Relaxed structures from a DFT study of a free-standing (110) film of 8 cation layers cut from cubic (Fm-3m) ZrO2; bare

They can include metastable forms, forms that only their symmetry keeps from distorting, and reference structures, such as a clean host or a free molecule. Many lattices were held, and may come from another functional. Learned potentials proposed many of the starting structures, and made any amorphous part.

A film (32 O and 16 Zr atoms), relaxed in r2SCAN+rVV10:
48
Lattice="5.0797 0 0 0 7.1838 0 0 0 27" pbc="T T F"
O 1.776 1.798 7.007
O 1.776 5.39 7.007
O 4.43 1.796 7.062
O 4.43 5.388 7.062
Zr 0.644 0.001 7.345
Zr 0.644 3.593 7.345
Zr 3.134 1.797 8.617
Zr 3.134 5.389 8.617
O 1.98 0.001 8.867
O 4.483 0 8.928
O 1.98 3.593 8.867
O 4.483 3.592 8.928
O 3.72 1.797 10.705
O 3.72 5.389 10.705
O 1.156 1.797 10.836
O 1.155 5.389 10.836
Zr 0.149 0.001 10.937
Zr 0.149 3.593 10.937
Zr 2.616 1.797 12.45
Zr 2.616 5.389 12.45
O 1.572 0.001 12.596
O 4.087 0 12.605
O 1.572 3.593 12.596
O 4.087 3.592 12.605
O 0.982 1.796 14.398
O 3.548 1.797 14.39
O 0.982 5.388 14.398
O 3.548 5.389 14.39
Zr 5.016 0 14.545
Zr 5.016 3.592 14.545
Zr 2.403 1.796 16.056
Zr 2.403 5.388 16.056
O 1.396 0 16.157
O 1.396 3.592 16.157
O 3.91 0.001 16.291
O 3.91 3.593 16.291
O 0.557 1.796 18.132
O 3.135 1.797 18.07
O 0.557 5.388 18.132
O 3.135 5.389 18.07
Zr 4.483 0 18.383
Zr 4.483 3.592 18.383
Zr 1.893 1.796 19.653
Zr 1.893 5.388 19.653
O 3.185 0.001 19.936
O 3.185 3.593 19.936
O 0.759 -0.001 19.993
O 0.759 3.591 19.993

A film (32 O and 16 Zr atoms), relaxed in r2SCAN+rVV10:
48
Lattice="5.0797 0 0 0 7.1838 0 0 0 27.2" pbc="T T F"
O 0.568 1.794 7.05
O 3.227 1.793 6.986
O 0.568 5.386 7.05
O 3.227 5.385 6.986
Zr 4.362 3.589 7.344
Zr 4.362 7.181 7.344
Zr 1.875 1.794 8.584
Zr 1.875 5.386 8.584
O 3.011 3.589 8.837
O 3.011 7.181 8.837
O 0.521 3.59 8.933
O 0.521 7.182 8.933
O 1.366 1.794 10.71
O 1.366 5.386 10.71
O 3.954 1.794 10.814
O 3.954 5.386 10.814
Zr 4.972 3.59 10.992
Zr 4.972 7.182 10.992
Zr 2.525 1.794 12.393
Zr 2.525 5.386 12.394
O 3.554 3.59 12.578
O 3.554 7.182 12.578
O 1.06 3.591 12.656
O 1.06 7.183 12.656
O 1.848 1.794 14.427
O 1.848 5.386 14.427
O 4.446 1.795 14.593
O 4.446 5.387 14.593
Zr 0.547 3.59 14.743
Zr 0.547 7.182 14.743
Zr 3.09 1.794 16.118
Zr 3.09 5.386 16.118
O 1.922 3.591 16.253
O 1.922 7.183 16.253
O 4.398 3.591 16.482
O 4.398 7.182 16.482
O 3.456 1.795 18.237
O 3.456 5.387 18.237
O 0.859 1.794 18.37
O 0.859 5.386 18.37
Zr 4.819 3.591 18.625
Zr 4.819 7.183 18.625
Zr 2.222 1.794 19.837
Zr 2.222 5.386 19.837
O 3.502 3.591 20.141
O 3.502 7.183 20.141
O 1.088 3.59 20.214
O 1.088 7.182 20.214

A film (32 O and 16 Zr atoms), relaxed in r2SCAN+rVV10:
48
Lattice="5.0797 0 0 0 7.1838 0 0 0 28" pbc="T T F"
O 0.736 1.632 6.98
O 3.611 4.997 7.356
O 0.963 5.401 7.635
Zr 4.973 0.03 7.733
Zr 4.883 3.424 7.75
O 3.551 1.776 7.817
Zr 2.42 5.257 9.022
O 1.232 3.277 9.218
O 1.15 0.194 9.388
O 3.702 6.882 9.381
Zr 2.637 1.705 9.574
O 3.799 3.688 9.601
O 1.487 5.205 10.978
O 4.01 1.605 11.093
Zr 0.12 3.595 11.267
Zr 0.129 7.087 11.269
O 1.441 1.907 11.435
O 4.119 5.432 11.607
O 3.917 3.37 12.942
O 1.388 6.983 12.895
Zr 2.651 1.781 13.112
Zr 2.677 5.352 13.066
O 1.346 3.769 13.212
O 3.923 0.155 13.254
O 1.381 1.635 14.744
O 3.884 5.206 14.786
Zr 0.111 0.01 14.887
Zr 0.137 3.622 14.932
O 3.927 1.991 15.104
O 1.374 5.603 15.059
O 1.579 3.541 16.391
O 3.981 7.067 16.564
Zr 2.668 1.887 16.73
Zr 2.659 5.379 16.732
O 1.47 0.186 16.906
O 4.028 3.769 17.02
Zr 0.097 0.085 18.424
O 1.259 5.287 18.397
O 3.688 1.595 18.612
O 1.162 2.093 18.618
O 3.772 5.697 18.78
Zr 4.96 3.719 18.977
O 1.01 0.014 20.181
Zr 2.343 5.552 20.249
Zr 2.432 1.763 20.266
O 3.503 3.573 20.364
O 1.072 3.979 20.643
O 3.274 0.159 21.02
